Relaxed structures from a DFT study of BN adsorbed on Ir(211)

They can include metastable forms and reference structures, such as a clean host or a free molecule. Learned potentials proposed many of the starting structures, and made any amorphous part.

A slab (BIr72N), relaxed in rev-vdW-DF2 with the first 36 atoms held:
74
Lattice="10.5678 0 0 -2.1136 10.3543 0 0 0 22.5" pbc="T T F"
Ir 9.511 0.863 6
Ir 7.397 2.589 6
Ir 5.284 4.314 6
Ir 3.17 6.04 6
Ir 1.057 7.766 6
Ir -1.057 9.492 6
Ir 3.523 0 6.788
Ir 1.409 1.726 6.788
Ir -0.705 3.451 6.788
Ir 7.75 5.177 6.788
Ir 5.636 6.903 6.788
Ir 3.523 8.629 6.788
Ir 5.988 0.863 7.575
Ir 3.875 2.589 7.575
Ir 1.761 4.314 7.575
Ir -0.352 6.04 7.575
Ir 8.102 7.766 7.575
Ir 5.988 9.492 7.575
Ir 0 0 8.363
Ir 8.454 1.726 8.363
Ir 6.341 3.451 8.363
Ir 4.227 5.177 8.363
Ir 2.114 6.903 8.363
Ir 0 8.629 8.363
Ir 2.466 0.863 9.151
Ir 0.352 2.589 9.151
Ir 8.806 4.314 9.151
Ir 6.693 6.04 9.151
Ir 4.579 7.766 9.151
Ir 2.466 9.492 9.151
Ir 7.045 0 9.938
Ir 4.932 1.726 9.938
Ir 2.818 3.451 9.938
Ir 0.705 5.177 9.938
Ir -1.409 6.903 9.938
Ir 7.045 8.629 9.938
Ir 9.501 0.851 10.701
Ir 7.367 2.578 10.683
Ir 5.262 4.301 10.717
Ir 3.161 6.029 10.707
Ir 1.048 7.742 10.717
Ir -1.061 9.46 10.683
Ir 1.381 1.703 11.477
Ir 9.847 3.42 11.477
Ir 7.726 5.153 11.457
Ir 5.619 6.884 11.458
Ir 3.507 8.607 11.458
Ir 1.39 10.326 11.457
Ir 5.985 9.488 12.239
Ir 6.011 0.855 12.283
Ir 3.874 2.604 12.26
Ir 1.767 4.322 12.251
Ir -0.337 6.043 12.26
Ir 8.09 7.787 12.283
Ir 8.418 1.777 13.094
Ir 6.334 3.45 13.116
Ir 0 8.622 13.116
Ir -2.056 10.329 13.094
Ir 4.231 5.182 13.168
Ir 2.117 6.907 13.168
Ir 2.493 0.851 13.789
Ir 8.79 4.339 13.789
Ir 6.679 6.026 13.773
Ir 4.556 7.737 13.771
Ir 2.455 9.475 13.773
Ir 0.313 2.54 13.93
Ir 4.879 1.65 14.504
Ir 2.761 3.37 14.502
Ir 0.637 5.105 14.502
Ir 9.095 6.836 14.504
Ir 7.005 0.021 14.575
Ir 7.073 8.594 14.575
B 9.607 0.981 14.71
N 8.817 0.013 15.428

A slab (BIr72N), relaxed in rev-vdW-DF2 with the first 36 atoms held:
74
Lattice="10.5678 0 0 -2.1136 10.3543 0 0 0 22.5" pbc="T T F"
Ir 9.511 0.863 6
Ir 7.397 2.589 6
Ir 5.284 4.314 6
Ir 3.17 6.04 6
Ir 1.057 7.766 6
Ir -1.057 9.492 6
Ir 3.523 0 6.788
Ir 1.409 1.726 6.788
Ir -0.705 3.451 6.788
Ir 7.75 5.177 6.788
Ir 5.636 6.903 6.788
Ir 3.523 8.629 6.788
Ir 5.988 0.863 7.575
Ir 3.875 2.589 7.575
Ir 1.761 4.314 7.575
Ir -0.352 6.04 7.575
Ir 8.102 7.766 7.575
Ir 5.988 9.492 7.575
Ir 0 0 8.363
Ir 8.454 1.726 8.363
Ir 6.341 3.451 8.363
Ir 4.227 5.177 8.363
Ir 2.114 6.903 8.363
Ir 0 8.629 8.363
Ir 2.466 0.863 9.151
Ir 0.352 2.589 9.151
Ir 8.806 4.314 9.151
Ir 6.693 6.04 9.151
Ir 4.579 7.766 9.151
Ir 2.466 9.492 9.151
Ir 7.045 0 9.938
Ir 4.932 1.726 9.938
Ir 2.818 3.451 9.938
Ir 0.705 5.177 9.938
Ir -1.409 6.903 9.938
Ir 7.045 8.629 9.938
Ir 9.502 0.839 10.717
Ir 7.393 2.557 10.683
Ir 5.274 4.302 10.701
Ir 3.14 6.029 10.683
Ir 1.035 7.752 10.717
Ir -1.066 9.48 10.707
Ir 1.393 1.704 11.458
Ir 9.844 3.423 11.457
Ir 7.722 5.155 11.477
Ir 5.62 6.871 11.477
Ir 3.499 8.604 11.456
Ir 1.391 10.335 11.458
Ir 3.872 2.585 12.239
Ir 5.977 0.884 12.283
Ir 1.785 4.307 12.283
Ir -0.353 6.056 12.26
Ir 8.109 7.774 12.25
Ir 6.004 9.494 12.26
Ir 8.455 1.719 13.116
Ir 6.399 3.426 13.093
Ir 4.191 5.229 13.094
Ir 2.107 6.902 13.116
Ir 0.004 0.005 13.169
Ir 0.004 8.633 13.169
Ir 2.443 0.835 13.771
Ir 0.341 2.573 13.772
Ir 8.834 4.303 13.789
Ir 4.563 7.79 13.789
Ir 2.453 9.478 13.772
Ir 6.653 5.991 13.931
Ir 0.652 5.102 14.504
Ir 9.1 6.821 14.502
Ir 6.977 8.555 14.501
Ir 4.868 10.288 14.504
Ir 4.96 1.691 14.575
Ir 2.778 3.471 14.575
B 5.378 4.432 14.709
N 4.59 3.464 15.428

A slab (BIr72N), relaxed in rev-vdW-DF2 with the first 36 atoms held:
74
Lattice="10.5678 0 0 -2.1136 10.3543 0 0 0 22.5" pbc="T T F"
Ir 9.511 0.863 6
Ir 7.397 2.589 6
Ir 5.284 4.314 6
Ir 3.17 6.04 6
Ir 1.057 7.766 6
Ir -1.057 9.492 6
Ir 3.523 0 6.788
Ir 1.409 1.726 6.788
Ir -0.705 3.451 6.788
Ir 7.75 5.177 6.788
Ir 5.636 6.903 6.788
Ir 3.523 8.629 6.788
Ir 5.988 0.863 7.575
Ir 3.875 2.589 7.575
Ir 1.761 4.314 7.575
Ir -0.352 6.04 7.575
Ir 8.102 7.766 7.575
Ir 5.988 9.492 7.575
Ir 0 0 8.363
Ir 8.454 1.726 8.363
Ir 6.341 3.451 8.363
Ir 4.227 5.177 8.363
Ir 2.114 6.903 8.363
Ir 0 8.629 8.363
Ir 2.466 0.863 9.151
Ir 0.352 2.589 9.151
Ir 8.806 4.314 9.151
Ir 6.693 6.04 9.151
Ir 4.579 7.766 9.151
Ir 2.466 9.492 9.151
Ir 7.045 0 9.938
Ir 4.932 1.726 9.938
Ir 2.818 3.451 9.938
Ir 0.705 5.177 9.938
Ir -1.409 6.903 9.938
Ir 7.045 8.629 9.938
Ir 9.505 0.855 10.704
Ir 7.385 2.567 10.712
Ir 5.266 4.299 10.723
Ir 3.158 6.024 10.71
Ir 1.045 7.745 10.723
Ir -1.075 9.475 10.712
Ir 7.738 5.15 11.449
Ir 1.385 10.337 11.449
Ir 1.385 1.698 11.462
Ir 9.841 3.423 11.462
Ir 5.615 6.882 11.457
Ir 3.506 8.604 11.457
Ir 1.752 4.303 12.238
Ir 5.987 0.871 12.252
Ir 3.869 2.602 12.261
Ir -0.339 6.037 12.261
Ir 8.11 7.766 12.252
Ir 5.978 9.479 12.266
Ir 8.448 1.719 13.136
Ir 6.335 3.447 13.132
Ir -0.003 8.623 13.132
Ir 8.449 10.347 13.136
Ir 4.27 5.147 13.174
Ir 2.076 6.939 13.174
Ir 2.441 0.803 13.771
Ir 0.324 2.554 13.788
Ir 8.753 4.278 13.771
Ir 6.743 6.019 13.785
Ir 2.435 9.536 13.785
Ir 4.625 7.822 13.882
Ir 4.862 1.67 14.504
Ir 2.746 3.351 14.531
Ir 0.621 5.086 14.531
Ir 9.118 6.824 14.504
Ir 7.034 8.562 14.502
Ir 4.868 10.33 14.502
N 3.483 6.421 14.691
B 2.621 5.369 15.068
